Relaxed structures from a DFT study of O2 adsorbed on fluorinated monoclinic HfO2(-111), with 18.3 F per nm²

They can include metastable forms and reference structures, such as a clean host or a free molecule. Learned potentials proposed many of the starting structures, and made any amorphous part.

A slab (F48Hf36O50, net moment 2 μB), relaxed in r2SCAN+rVV10 with the first 48 atoms held:
134
Lattice="11.8704 0 0 -4.9449 11.0328 0 0 0 28" pbc="T T F"
F 9.338 1.95 5.002
F 3.736 5.632 5
F -1.868 9.308 5
F 6.496 1.331 5.55
F 0.893 5.012 5.549
F 7.156 8.689 5.55
F 2.478 2.905 5.79
F 8.741 6.584 5.793
F 3.136 10.257 5.793
F -0.059 2.375 5.91
F 6.208 6.051 5.912
F 0.603 9.726 5.913
F 7.902 3.656 6.112
F 2.297 7.333 6.113
F -3.308 11.009 6.113
F 10.588 0.273 6.436
F 4.982 3.952 6.436
F -0.624 7.63 6.437
O 4.238 0.622 6.831
Hf 9.644 2.478 6.787
O -1.368 4.301 6.831
Hf 4.039 6.155 6.787
O 4.898 7.978 6.832
Hf -1.566 9.832 6.787
Hf 6.326 0.195 7.047
Hf 0.721 3.875 7.045
Hf 6.986 7.552 7.046
Hf 3.796 2.488 7.232
Hf -1.809 6.166 7.234
Hf 4.457 9.844 7.234
F 8.348 0.873 7.5
F 2.743 4.551 7.499
F -2.862 8.229 7.502
Hf 0.484 0.349 7.714
Hf 6.749 4.027 7.713
Hf 1.143 7.705 7.713
F 1.806 2.053 7.871
O 5.873 2.157 7.941
F 8.072 5.729 7.873
O 0.267 5.835 7.941
F 2.467 9.407 7.875
O 6.533 9.512 7.942
O -0.677 2.062 8.205
O 5.588 5.74 8.205
O -0.017 9.419 8.206
O 8.494 3.226 8.455
O 2.889 6.904 8.455
O -2.716 10.583 8.455
O 3.811 2.912 9.172
O -1.795 6.59 9.171
O 4.472 10.27 9.171
O 6.601 0.202 9.479
O 0.997 3.88 9.48
O 7.26 7.556 9.479
O 0.211 0.251 9.816
O 6.476 3.928 9.816
O 0.871 7.605 9.815
Hf 5.504 1.972 10.089
Hf -0.103 5.65 10.09
Hf 6.164 9.327 10.089
O 4.212 0.419 10.272
Hf -0.292 2.311 10.298
O -1.394 4.097 10.268
Hf 5.973 5.988 10.298
O 4.87 7.774 10.267
Hf 0.368 9.666 10.297
O 9.633 1.684 10.537
Hf 8.53 3.47 10.514
O 4.026 5.361 10.537
Hf 2.925 7.148 10.512
O -1.58 9.039 10.533
Hf -2.681 10.825 10.514
Hf 8.344 0.131 10.716
Hf 2.739 3.806 10.718
Hf -2.868 7.487 10.716
O 1.762 1.85 10.989
O 8.025 5.529 10.988
O 2.421 9.206 10.986
O 7.246 1.903 11.332
O 1.639 5.578 11.336
O -3.967 9.258 11.331
O 4.43 2.861 11.645
O -1.175 6.544 11.636
O 5.091 10.216 11.638
O -0.258 2.557 12.352
O 6.003 6.238 12.352
O 0.394 9.9 12.352
O 2.648 0.044 12.607
O 8.916 3.728 12.607
O 3.309 7.402 12.606
F 0.168 0.051 12.94
O 2.37 3.617 12.86
F 6.435 3.737 12.921
O -3.24 7.301 12.856
F 0.83 7.404 12.938
O 3.027 10.973 12.853
Hf 1.491 1.756 13.088
Hf 7.756 5.437 13.085
Hf 2.15 9.113 13.085
F 5.499 1.205 13.305
F -0.117 4.902 13.311
F 6.155 8.572 13.318
Hf 4.453 3.279 13.581
Hf -1.164 6.963 13.575
Hf 5.103 10.637 13.575
Hf 1.916 5.58 13.743
Hf 7.525 1.898 13.761
Hf -3.691 9.258 13.763
O 9.617 1.475 13.955
Hf -1.408 3.303 14.038
O 4.004 5.149 13.958
Hf 4.853 6.977 14.036
O -1.604 8.832 13.97
Hf -0.75 10.655 14.036
F 3.259 1.82 14.374
F -2.359 5.508 14.379
F 3.909 9.178 14.377
F 0.339 2.12 14.693
F 6.597 5.789 14.692
F 0.998 9.48 14.691
F 8.336 3.379 14.91
F 2.714 7.053 14.908
F -2.896 10.744 14.911
F 5.837 2.84 14.982
F 0.157 6.559 15.016
F 6.432 10.221 15.015
F 7.384 0.737 15.247
F 1.705 4.446 15.237
F 8.014 8.107 15.253
F 4.518 0.158 15.816
F -1.09 3.829 15.82
F 5.174 7.504 15.819
O 3.887 3.63 16.729
O 4.142 4.753 17.083

A slab (F48Hf36O50, net moment 2 μB), relaxed in r2SCAN+rVV10 with the first 48 atoms held:
134
Lattice="11.8704 0 0 -4.9449 11.0328 0 0 0 28" pbc="T T F"
F 9.338 1.95 5.002
F 3.736 5.632 5
F -1.868 9.308 5
F 6.496 1.331 5.55
F 0.893 5.012 5.549
F 7.156 8.689 5.55
F 2.478 2.905 5.79
F 8.741 6.584 5.793
F 3.136 10.257 5.793
F -0.059 2.375 5.91
F 6.208 6.051 5.912
F 0.603 9.726 5.913
F 7.902 3.656 6.112
F 2.297 7.333 6.113
F -3.308 11.009 6.113
F 10.588 0.273 6.436
F 4.982 3.952 6.436
F -0.624 7.63 6.437
O 4.238 0.622 6.831
Hf 9.644 2.478 6.787
O -1.368 4.301 6.831
Hf 4.039 6.155 6.787
O 4.898 7.978 6.832
Hf -1.566 9.832 6.787
Hf 6.326 0.195 7.047
Hf 0.721 3.875 7.045
Hf 6.986 7.552 7.046
Hf 3.796 2.488 7.232
Hf -1.809 6.166 7.234
Hf 4.457 9.844 7.234
F 8.348 0.873 7.5
F 2.743 4.551 7.499
F -2.862 8.229 7.502
Hf 0.484 0.349 7.714
Hf 6.749 4.027 7.713
Hf 1.143 7.705 7.713
F 1.806 2.053 7.871
O 5.873 2.157 7.941
F 8.072 5.729 7.873
O 0.267 5.835 7.941
F 2.467 9.407 7.875
O 6.533 9.512 7.942
O -0.677 2.062 8.205
O 5.588 5.74 8.205
O -0.017 9.419 8.206
O 8.494 3.226 8.455
O 2.889 6.904 8.455
O -2.716 10.583 8.455
O 3.811 2.913 9.17
O -1.794 6.592 9.171
O 4.472 10.268 9.174
O 6.603 0.202 9.482
O 0.995 3.879 9.476
O 7.261 7.557 9.48
O 0.211 0.251 9.816
O 6.477 3.928 9.815
O 0.871 7.607 9.815
Hf 5.503 1.972 10.089
Hf -0.102 5.649 10.088
Hf 6.164 9.327 10.092
O 4.211 0.419 10.268
Hf -0.293 2.311 10.297
O -1.395 4.097 10.266
Hf 5.973 5.988 10.297
O 4.872 7.775 10.273
Hf 0.369 9.667 10.298
O 9.631 1.683 10.537
Hf 8.53 3.47 10.512
O 4.026 5.361 10.533
Hf 2.924 7.146 10.512
O -1.578 9.039 10.537
Hf -2.68 10.826 10.514
Hf 8.344 0.129 10.72
Hf 2.737 3.809 10.714
Hf -2.867 7.486 10.716
O 1.76 1.853 10.987
O 8.026 5.528 10.988
O 2.423 9.205 10.988
O 7.244 1.901 11.336
O 1.637 5.58 11.329
O -3.964 9.258 11.332
O 4.43 2.866 11.635
O -1.173 6.539 11.637
O 5.092 10.219 11.647
O -0.263 2.557 12.352
O 6 6.223 12.352
O 0.402 9.911 12.352
O 2.653 0.052 12.606
O 8.916 3.724 12.605
O 3.306 7.394 12.606
F 0.172 0.059 12.926
O 2.366 3.624 12.856
F 6.435 3.727 12.937
O -3.238 7.294 12.855
F 0.829 7.406 12.939
O 3.03 10.973 12.862
Hf 1.491 1.76 13.084
Hf 7.755 5.433 13.087
Hf 2.151 9.111 13.085
F 5.489 1.223 13.31
F -0.108 4.894 13.317
F 6.162 8.561 13.306
Hf 4.441 3.286 13.574
Hf -1.162 6.959 13.574
Hf 5.115 10.638 13.584
Hf 7.519 1.902 13.748
Hf 1.915 5.58 13.764
Hf -3.686 9.252 13.764
O 9.608 1.472 13.97
Hf -1.411 3.299 14.035
O 4.002 5.154 13.973
Hf 4.856 6.978 14.033
O -1.593 8.83 13.957
Hf -0.747 10.658 14.037
F 3.247 1.832 14.38
F -2.354 5.5 14.378
F 3.922 9.167 14.361
F 0.336 2.117 14.691
F 6.603 5.803 14.692
F 1.003 9.478 14.693
F 8.311 3.385 14.903
F 2.71 7.068 14.911
F -2.874 10.735 14.91
F 5.762 2.879 15.014
F 0.169 6.543 15.014
F 6.494 10.195 14.986
F 7.31 0.768 15.241
F 1.75 4.432 15.254
F 8.043 8.093 15.251
F 4.517 0.152 15.819
F -1.097 3.821 15.82
F 5.177 7.519 15.814
O 4.441 10.712 16.751
O 3.595 10.007 17.238

A slab (F48Hf36O50, net moment 2 μB), relaxed in r2SCAN+rVV10 with the first 48 atoms held:
134
Lattice="11.8704 0 0 -4.9449 11.0328 0 0 0 28" pbc="T T F"
F 9.338 1.95 5.002
F 3.736 5.632 5
F -1.868 9.308 5
F 6.496 1.331 5.55
F 0.893 5.012 5.549
F 7.156 8.689 5.55
F 2.478 2.905 5.79
F 8.741 6.584 5.793
F 3.136 10.257 5.793
F -0.059 2.375 5.91
F 6.208 6.051 5.912
F 0.603 9.726 5.913
F 7.902 3.656 6.112
F 2.297 7.333 6.113
F -3.308 11.009 6.113
F 10.588 0.273 6.436
F 4.982 3.952 6.436
F -0.624 7.63 6.437
O 4.238 0.622 6.831
Hf 9.644 2.478 6.787
O -1.368 4.301 6.831
Hf 4.039 6.155 6.787
O 4.898 7.978 6.832
Hf -1.566 9.832 6.787
Hf 6.326 0.195 7.047
Hf 0.721 3.875 7.045
Hf 6.986 7.552 7.046
Hf 3.796 2.488 7.232
Hf -1.809 6.166 7.234
Hf 4.457 9.844 7.234
F 8.348 0.873 7.5
F 2.743 4.551 7.499
F -2.862 8.229 7.502
Hf 0.484 0.349 7.714
Hf 6.749 4.027 7.713
Hf 1.143 7.705 7.713
F 1.806 2.053 7.871
O 5.873 2.157 7.941
F 8.072 5.729 7.873
O 0.267 5.835 7.941
F 2.467 9.407 7.875
O 6.533 9.512 7.942
O -0.677 2.062 8.205
O 5.588 5.74 8.205
O -0.017 9.419 8.206
O 8.494 3.226 8.455
O 2.889 6.904 8.455
O -2.716 10.583 8.455
O 3.811 2.912 9.173
O -1.794 6.591 9.171
O 4.472 10.27 9.171
O 6.601 0.202 9.48
O 0.998 3.88 9.481
O 7.26 7.556 9.477
O 0.211 0.252 9.816
O 6.476 3.929 9.816
O 0.872 7.605 9.815
Hf 5.504 1.972 10.091
Hf -0.102 5.65 10.089
Hf 6.164 9.327 10.088
O 4.212 0.42 10.273
Hf -0.292 2.312 10.297
O -1.394 4.097 10.267
Hf 5.973 5.988 10.297
O 4.87 7.774 10.267
Hf 0.368 9.666 10.298
O 9.633 1.684 10.537
Hf 8.53 3.47 10.514
O 4.026 5.361 10.536
Hf 2.925 7.148 10.512
O -1.58 9.039 10.533
Hf -2.681 10.824 10.513
Hf 8.344 0.131 10.716
Hf 2.739 3.807 10.719
Hf -2.868 7.487 10.715
O 1.763 1.85 10.988
O 8.025 5.53 10.987
O 2.421 9.206 10.988
O 7.246 1.903 11.332
O 1.639 5.579 11.336
O -3.968 9.258 11.329
O 4.432 2.864 11.646
O -1.175 6.543 11.636
O 5.092 10.216 11.638
O -0.258 2.557 12.352
O 6.002 6.235 12.352
O 0.395 9.9 12.353
O 2.646 0.038 12.606
O 8.918 3.729 12.606
O 3.311 7.401 12.605
F 0.168 0.051 12.939
O 2.37 3.618 12.862
F 6.437 3.736 12.925
O -3.24 7.302 12.856
F 0.83 7.404 12.938
O 3.027 10.972 12.855
Hf 1.491 1.755 13.084
Hf 7.757 5.438 13.085
Hf 2.151 9.111 13.087
F 5.502 1.206 13.306
F -0.116 4.901 13.31
F 6.157 8.572 13.317
Hf 4.455 3.283 13.583
Hf -1.164 6.964 13.575
Hf 5.104 10.637 13.574
Hf 1.915 5.58 13.748
Hf 7.525 1.898 13.764
Hf -3.69 9.258 13.764
O 9.617 1.475 13.957
Hf -1.407 3.303 14.037
O 4.003 5.149 13.97
Hf 4.854 6.976 14.035
O -1.603 8.832 13.973
Hf -0.749 10.655 14.033
F 3.262 1.811 14.359
F -2.358 5.509 14.38
F 3.911 9.178 14.378
F 0.343 2.123 14.692
F 6.601 5.794 14.691
F 0.998 9.482 14.692
F 8.336 3.38 14.91
F 2.707 7.062 14.904
F -2.896 10.746 14.911
F 5.833 2.841 14.986
F 0.157 6.557 15.015
F 6.435 10.221 15.014
F 1.706 4.445 15.241
F 7.383 0.738 15.251
F 8.016 8.11 15.255
F 4.516 0.163 15.815
F -1.088 3.829 15.82
F 5.169 7.499 15.819
O 3.777 3.339 16.752
O 2.924 2.638 17.233

A slab (F48Hf36O50, net moment 2 μB), relaxed in r2SCAN+rVV10 with the first 48 atoms held:
134
Lattice="11.8704 0 0 -4.9449 11.0328 0 0 0 28" pbc="T T F"
F 9.34 1.95 5
F 3.74 5.63 5
F -1.87 9.31 5
F 6.5 1.33 5.55
F 0.89 5.01 5.55
F 7.16 8.69 5.55
F 2.48 2.9 5.79
F 8.74 6.58 5.79
F 3.14 10.26 5.79
F -0.06 2.38 5.91
F 6.21 6.05 5.91
F 0.6 9.73 5.91
F 7.9 3.66 6.11
F 2.3 7.33 6.11
F -3.31 11.01 6.11
F 10.59 0.27 6.44
F 4.98 3.95 6.44
F -0.62 7.63 6.44
O 4.24 0.62 6.83
Hf 9.64 2.48 6.79
O -1.37 4.3 6.83
Hf 4.04 6.16 6.79
O 4.9 7.98 6.83
Hf -1.57 9.83 6.79
Hf 6.33 0.2 7.05
Hf 0.72 3.88 7.04
Hf 6.99 7.55 7.05
Hf 3.8 2.49 7.23
Hf -1.81 6.17 7.23
Hf 4.46 9.84 7.23
F 8.35 0.87 7.5
F 2.74 4.55 7.5
F -2.86 8.23 7.5
Hf 0.48 0.35 7.71
Hf 6.75 4.03 7.71
Hf 1.14 7.7 7.71
F 1.81 2.05 7.87
O 5.87 2.16 7.94
F 8.07 5.73 7.87
O 0.27 5.84 7.94
F 2.47 9.41 7.88
O 6.53 9.51 7.94
O -0.68 2.06 8.2
O 5.59 5.74 8.2
O -0.02 9.42 8.21
O 8.49 3.23 8.46
O 2.89 6.9 8.46
O -2.72 10.58 8.46
O 3.811 2.916 9.17
O -1.795 6.591 9.17
O 4.473 10.27 9.17
O 6.6 0.205 9.477
O 0.993 3.881 9.477
O 7.263 7.558 9.477
O 0.209 0.252 9.814
O 6.474 3.932 9.815
O 0.87 7.606 9.814
Hf 5.502 1.974 10.088
Hf -0.102 5.65 10.091
Hf 6.161 9.329 10.088
O 4.209 0.42 10.268
Hf -0.295 2.312 10.294
O -1.396 4.098 10.269
Hf 5.972 5.989 10.299
O 4.87 7.775 10.267
Hf 0.367 9.667 10.297
O 9.629 1.686 10.533
Hf 8.526 3.472 10.516
O 4.027 5.363 10.538
Hf 2.923 7.15 10.515
O -1.58 9.039 10.54
Hf -2.682 10.827 10.512
Hf 8.342 0.133 10.713
Hf 2.738 3.809 10.713
Hf -2.868 7.485 10.718
O 1.759 1.852 10.985
O 8.025 5.53 10.989
O 2.418 9.209 10.987
O 7.242 1.905 11.332
O 1.639 5.581 11.331
O -3.968 9.257 11.335
O 4.43 2.863 11.637
O -1.176 6.539 11.644
O 5.089 10.222 11.635
O -0.267 2.547 12.35
O 6.006 6.236 12.352
O 0.397 9.915 12.354
O 2.646 0.048 12.607
O 8.915 3.726 12.607
O 3.311 7.408 12.607
F 0.169 0.051 12.937
O 2.366 3.619 12.852
F 6.433 3.73 12.939
O -3.236 7.296 12.859
F 0.83 7.414 12.922
O 3.024 10.98 12.855
Hf 1.488 1.759 13.083
Hf 7.755 5.436 13.089
Hf 2.149 9.117 13.086
F 5.493 1.218 13.316
F -0.107 4.884 13.305
F 6.147 8.58 13.31
Hf 4.441 3.283 13.573
Hf -1.153 6.959 13.581
Hf 5.1 10.642 13.574
Hf -3.691 9.259 13.744
Hf 7.517 1.902 13.764
Hf 1.918 5.576 13.762
O 9.604 1.478 13.97
Hf -1.411 3.301 14.033
O 4.01 5.153 13.956
Hf 4.856 6.981 14.037
O -1.602 8.827 13.959
Hf -0.754 10.655 14.036
F 3.247 1.825 14.377
F -2.348 5.501 14.375
F 3.905 9.188 14.38
F 0.336 2.124 14.689
F 6.602 5.799 14.694
F 0.99 9.467 14.693
F 8.312 3.391 14.908
F 2.729 7.058 14.91
F -2.892 10.73 14.91
F 5.773 2.865 15.013
F 0.229 6.518 14.983
F 6.423 10.236 15.014
F 1.776 4.415 15.247
F 7.971 8.121 15.235
F 7.352 0.752 15.253
F 4.514 0.151 15.818
F -1.09 3.835 15.815
F 5.175 7.51 15.819
O -1.712 7.331 16.738
O -1.515 8.466 17.095
